Relaxed crystal structures

LaSiSb (Cmcm), relaxed in r2SCAN:
{"group": "Cmcm", "cell": {"a": 4.413, "b": 17.934, "c": 4.073}, "sites": [["La", "4c", 0, 0.1009, 0.25], ["Si", "4c", 0, 0.4624, 0.25], ["Sb", "4c", 0, 0.7476, 0.25]]}

La3MgSb5 (P63/mcm), relaxed in r2SCAN:
{"group": "P6_3/mcm", "cell": {"a": 9.671, "c": 6.38}, "sites": [["La", "6g", 0.62, 0, 0.25], ["Mg", "2b", 0, 0, 0], ["Sb", "6g", 0.2625, 0, 0.25], ["Sb", "4d", "1/3", "2/3", 0]]}

LaGaO (Cmcm), relaxed in r2SCAN:
{"group": "Cmcm", "cell": {"a": 4.044, "b": 14.896, "c": 4.285}, "sites": [["La", "4c", 0, 0.1713, 0.25], ["Ga", "4c", 0, 0.4651, 0.25], ["O", "4c", 0, 0.7543, 0.25]]}

LaAlO (P4/nmm), relaxed in r2SCAN:
{"group": "P4/nmm", "origin": 2, "cell": {"a": 4.074, "c": 8.353}, "sites": [["La", "2c", 0.25, 0.25, 0.1454], ["Al", "2b", 0.75, 0.25, 0.5], ["O", "2a", 0.75, 0.25, 0]]}

LaGaO (P4/nmm), relaxed in r2SCAN:
{"group": "P4/nmm", "origin": 2, "cell": {"a": 4.09, "c": 8.069}, "sites": [["La", "2c", 0.25, 0.25, 0.1501], ["Ga", "2b", 0.75, 0.25, 0.5], ["O", "2a", 0.75, 0.25, 0]]}

La2SnTe (P4/mmm), relaxed in r2SCAN:
{"group": "P4/mmm", "cell": {"a": 4.636, "c": 6.533}, "sites": [["La", "1a", 0, 0, 0], ["La", "1d", 0.5, 0.5, 0.5], ["Te", "1b", 0, 0, 0.5], ["Sn", "1c", 0.5, 0.5, 0]]}

La3PdGa3Si2 (P-62m), relaxed in r2SCAN:
{"group": "P-62m", "cell": {"a": 7.417, "c": 4.35}, "sites": [["La", "3f", 0.6694, 0, 0], ["Ga", "3g", 0.3378, 0, 0.5], ["Pd", "1b", 0, 0, 0.5], ["Si", "2d", "1/3", "2/3", 0.5]]}

La5AuTe4 (I4/m), relaxed in r2SCAN:
{"group": "I4/m", "cell": {"a": 10.179, "c": 6.482}, "sites": [["Au", "2a", 0, 0, 0], ["La", "2b", 0, 0, 0.5], ["La", "8h", 0.2861, 0.098, 0], ["Te", "8h", 0.196, 0.4068, 0]]}

La5AuTe4 (I4/mmm), relaxed in r2SCAN:
{"group": "I4/mmm", "cell": {"a": 4.562, "c": 32.238}, "sites": [["Au", "2a", 0, 0, 0], ["La", "2b", 0, 0, 0.5], ["La", "4e", 0, 0, 0.0963], ["La", "4e", 0, 0, 0.2989], ["Te", "4e", 0, 0, 0.1975], ["Te", "4e", 0, 0, 0.3994]]}
